Relaxed structures: P63/mmc Ru(0001) on Pnma NiSi(011)

15 cells of Ru(0001) on 3 of NiSi(011), with [1-210] along [11-1]; the film is strained by +3.3% and +1.7% in the plane and −1.1% along its normal. The learned potential PET-MAD placed the film on the substrate, for up to three pairs of terminations. DFT then relaxed up to 6 Å on each side of the interface, with the rest of the substrate held and the rest of the film rigid, and the same atoms of each slab alone.

The interface (Ni60Ru90Si60), relaxed in r2SCAN+rVV10:
210
Lattice="5.109 6.486 0 -10.218 6.486 0 0 0 38.4" pbc="T T F"
Si -3.428 4.678 6.649
Si 1.681 4.678 6.649
Si -3.428 11.164 6.649
Si 0.875 1.439 6.657
Si -4.234 7.925 6.657
Si 0.875 7.925 6.657
Ni -5.11 3.39 7.38
Ni -0.001 3.39 7.38
Ni -7.664 6.631 7.381
Ni -2.555 6.631 7.381
Ni 2.554 6.631 7.381
Ni -5.11 9.876 7.38
Ni -2.623 2.756 7.626
Ni -5.039 5.998 7.62
Ni 0.07 5.998 7.62
Ni -7.732 9.242 7.626
Ni -2.623 9.242 7.626
Ni -5.039 12.484 7.62
Si -0.932 1.446 8.302
Si -6.731 4.692 8.3
Si -1.622 4.692 8.3
Si 3.487 4.692 8.3
Si -6.041 7.932 8.302
Si -0.932 7.932 8.302
Si -4.172 2.918 9.365
Si 0.937 2.918 9.365
Si -8.6 6.159 9.364
Si -3.492 6.159 9.364
Si 1.617 6.159 9.364
Si -4.172 9.404 9.365
Ni -2.502 1.607 10.098
Ni -5.161 4.851 10.098
Ni -0.052 4.851 10.098
Ni -7.611 8.094 10.098
Ni -2.502 8.094 10.098
Ni -5.161 11.337 10.098
Ni 0.027 1.036 10.425
Ni -2.58 4.28 10.428
Ni 2.529 4.28 10.428
Ni -5.082 7.522 10.425
Ni 0.027 7.522 10.425
Ni -2.58 10.766 10.428
Si -0.921 2.966 11.209
Si -6.741 6.21 11.208
Si -1.632 6.21 11.208
Si 3.477 6.21 11.208
Si -6.03 9.451 11.209
Si -0.921 9.451 11.209
Si -4.195 4.574 12.151
Si 0.914 4.574 12.151
Si -8.578 7.817 12.151
Si -3.469 7.817 12.151
Si 1.64 7.817 12.151
Si -4.195 11.06 12.151
Ni -0.041 0.033 12.927
Ni -2.513 3.276 12.927
Ni -5.15 6.519 12.927
Ni -0.041 6.519 12.927
Ni -7.622 9.762 12.927
Ni -2.513 9.762 12.927
Ni 0.041 2.69 13.277
Ni -7.704 5.933 13.277
Ni -2.595 5.933 13.277
Ni 2.513 5.933 13.277
Ni -5.068 9.176 13.277
Ni 0.041 9.176 13.277
Si -1.64 1.392 14.053
Si -6.023 4.635 14.053
Si -0.914 4.635 14.053
Si -6.749 7.878 14.053
Si -1.64 7.878 14.053
Si -6.023 11.121 14.053
Si -3.482 3.025 14.999
Si 1.646 3.018 15.013
Si -9.291 6.263 15.023
Si -4.205 6.27 15.001
Si 0.929 6.272 15.01
Si -3.469 9.515 15.014
Ni -2.509 4.985 15.723
Ni -0.026 1.702 15.784
Ni -7.64 4.96 15.831
Ni 2.613 4.966 15.768
Ni -5.14 8.203 15.782
Ni -0.052 8.198 15.77
Ni -5.088 4.392 16.098
Ni 0.068 4.403 16.118
Ni -2.598 7.619 16.135
Ni 2.54 7.626 16.131
Ni -5.049 10.874 16.148
Ni -7.703 7.641 16.162
Si -1.607 3.11 16.814
Si -6.038 6.332 16.929
Si -6.698 9.579 16.913
Si -1.668 9.557 16.932
Si -0.959 6.303 16.962
Si 4.165 6.297 16.991
Si -3.453 4.768 17.786
Si 0.941 7.84 17.806
Si 0.881 1.398 17.909
Si 1.655 4.703 17.865
Si -4.167 7.946 17.909
Si -3.508 11.163 17.98
Ni -5.115 3.401 18.476
Ni -0.061 3.429 18.576
Ni -2.652 2.766 18.731
Ni -7.63 6.608 18.711
Ni 2.605 6.635 18.769
Ni -2.479 6.674 18.761
Ni -7.74 9.198 18.842
Ni -5.146 9.85 18.765
Ni -5 5.994 18.913
Ni 0.065 5.969 18.974
Ni -2.595 9.201 19.041
Ni -5.095 12.52 19.07
Si -0.925 1.68 19.628
Si -6.678 4.667 19.562
Si -1.851 4.681 19.625
Si 3.364 4.65 19.633
Si -6 7.911 19.649
Si -0.611 8.051 19.581
Ru -5.143 3.572 21.3
Ru -3.458 5.752 21.322
Ru 0.987 7.467 21.343
Ru 0.368 2.737 21.363
Ru -2.433 3.107 21.373
Ru 1.878 4.937 21.413
Ru -6.18 6.175 21.365
Ru -8.882 6.624 21.36
Ru 3.682 6.881 21.425
Ru -4.392 8.396 21.359
Ru -7.249 8.871 21.41
Ru -5.349 10.969 21.416
Ru -0.635 5.346 21.469
Ru -1.858 7.94 21.466
Ru -2.787 10.468 21.453
Ru -1.188 2.125 23.42
Ru -3.917 2.575 23.412
Ru -2.238 4.738 23.431
Ru -4.932 5.157 23.403
Ru -7.683 5.634 23.445
Ru -5.957 7.791 23.444
Ru -8.683 8.188 23.417
Ru -1.516 9.517 23.45
Ru -6.973 10.397 23.449
Ru 0.494 4.276 23.489
Ru 2.171 6.467 23.477
Ru -0.501 6.937 23.458
Ru -3.296 7.286 23.451
Ru -4.266 9.892 23.494
Ru -5.231 12.522 23.452
Ru 0.297 2.696 25.538
Ru -2.434 3.143 25.526
Ru -5.138 3.577 25.528
Ru 1.988 4.873 25.541
Ru -0.746 5.309 25.531
Ru -3.46 5.727 25.54
Ru -6.179 6.167 25.522
Ru 3.701 7.033 25.534
Ru 0.974 7.496 25.542
Ru -1.767 7.895 25.529
Ru -4.48 8.327 25.547
Ru -7.205 8.772 25.532
Ru -2.771 10.505 25.535
Ru -5.492 10.936 25.547
Ru -8.893 6.62 25.554
Ru -1.203 2.151 27.654
Ru -3.928 2.583 27.654
Ru 0.5 4.313 27.654
Ru -2.225 4.745 27.654
Ru -4.95 5.178 27.654
Ru -7.675 5.61 27.654
Ru 2.203 6.475 27.654
Ru -0.522 6.908 27.654
Ru -3.247 7.34 27.654
Ru -5.972 7.772 27.654
Ru -8.696 8.205 27.654
Ru -1.544 9.502 27.654
Ru -4.269 9.934 27.654
Ru -6.993 10.367 27.654
Ru -5.29 12.529 27.654
Ru 0.277 2.728 29.78
Ru -2.447 3.161 29.78
Ru -5.172 3.593 29.78
Ru 1.98 4.89 29.78
Ru -0.744 5.323 29.78
Ru -3.469 5.755 29.78
Ru -6.194 6.187 29.78
Ru -8.919 6.62 29.78
Ru 3.683 7.052 29.78
Ru 0.959 7.485 29.78
Ru -1.766 7.917 29.78
Ru -4.491 8.349 29.78
Ru -7.216 8.782 29.78
Ru -2.788 10.511 29.78
Ru -5.513 10.944 29.78
Ru -1.208 2.15 31.805
Ru -3.932 2.583 31.805
Ru 0.495 4.312 31.805
Ru -2.229 4.745 31.805
Ru -4.954 5.177 31.805
Ru -7.679 5.609 31.805
Ru 2.198 6.474 31.805
Ru -0.526 6.907 31.805
Ru -3.251 7.339 31.805
Ru -5.976 7.772 31.805
Ru -8.701 8.204 31.805
Ru -1.548 9.501 31.805
Ru -4.273 9.934 31.805
Ru -6.998 10.366 31.805
Ru -5.295 12.528 31.805

The strained slab of P63/mmc Ru(0001) alone (Ru90), relaxed in r2SCAN+rVV10:
90
Lattice="5.109 6.486 0 -10.218 6.486 0 0 0 24" pbc="T T F"
Ru 0.296 2.72 6.816
Ru -2.428 3.152 6.816
Ru -5.153 3.585 6.816
Ru 1.999 4.882 6.816
Ru -0.725 5.314 6.816
Ru -3.45 5.747 6.816
Ru -6.175 6.179 6.816
Ru -8.9 6.611 6.816
Ru 3.702 7.044 6.816
Ru 0.978 7.476 6.816
Ru -1.747 7.909 6.816
Ru -4.472 8.341 6.816
Ru -7.197 8.773 6.816
Ru -2.769 10.503 6.816
Ru -5.494 10.935 6.816
Ru -1.191 2.148 8.821
Ru -3.916 2.581 8.821
Ru 0.512 4.31 8.821
Ru -2.213 4.743 8.821
Ru -4.938 5.175 8.821
Ru -7.663 5.607 8.821
Ru 2.215 6.472 8.821
Ru -0.51 6.905 8.821
Ru -3.235 7.337 8.821
Ru -5.96 7.769 8.821
Ru -8.685 8.202 8.821
Ru -1.532 9.499 8.821
Ru -4.257 9.931 8.821
Ru -6.982 10.364 8.821
Ru -5.279 12.526 8.821
Ru 0.295 2.712 10.925
Ru -2.43 3.144 10.925
Ru -5.154 3.576 10.925
Ru 1.998 4.874 10.925
Ru -0.727 5.306 10.925
Ru -3.451 5.739 10.925
Ru -6.176 6.171 10.925
Ru -8.901 6.603 10.925
Ru 3.701 7.036 10.925
Ru 0.976 7.468 10.925
Ru -1.748 7.901 10.925
Ru -4.473 8.333 10.925
Ru -7.198 8.765 10.925
Ru -2.77 10.495 10.925
Ru -5.495 10.927 10.925
Ru -1.19 2.152 13.043
Ru -3.914 2.584 13.043
Ru 0.513 4.314 13.043
Ru -2.211 4.746 13.043
Ru -4.936 5.178 13.043
Ru -7.661 5.611 13.043
Ru 2.216 6.476 13.043
Ru -0.508 6.908 13.043
Ru -3.233 7.341 13.043
Ru -5.958 7.773 13.043
Ru -8.683 8.205 13.043
Ru -1.53 9.503 13.043
Ru -4.255 9.935 13.043
Ru -6.98 10.367 13.043
Ru -5.277 12.529 13.043
Ru 0.291 2.729 15.17
Ru -2.433 3.161 15.17
Ru -5.158 3.594 15.17
Ru 1.994 4.891 15.17
Ru -0.731 5.323 15.17
Ru -3.455 5.756 15.17
Ru -6.18 6.188 15.17
Ru -8.905 6.62 15.17
Ru 3.697 7.053 15.17
Ru 0.972 7.485 15.17
Ru -1.752 7.918 15.17
Ru -4.477 8.35 15.17
Ru -7.202 8.783 15.17
Ru -2.774 10.512 15.17
Ru -5.499 10.944 15.17
Ru -1.194 2.151 17.195
Ru -3.918 2.583 17.195
Ru 0.509 4.313 17.195
Ru -2.216 4.745 17.195
Ru -4.94 5.178 17.195
Ru -7.665 5.61 17.195
Ru 2.212 6.475 17.195
Ru -0.513 6.907 17.195
Ru -3.237 7.34 17.195
Ru -5.962 7.772 17.195
Ru -8.687 8.205 17.195
Ru -1.534 9.502 17.195
Ru -4.259 9.934 17.195
Ru -6.984 10.367 17.195
Ru -5.281 12.529 17.195
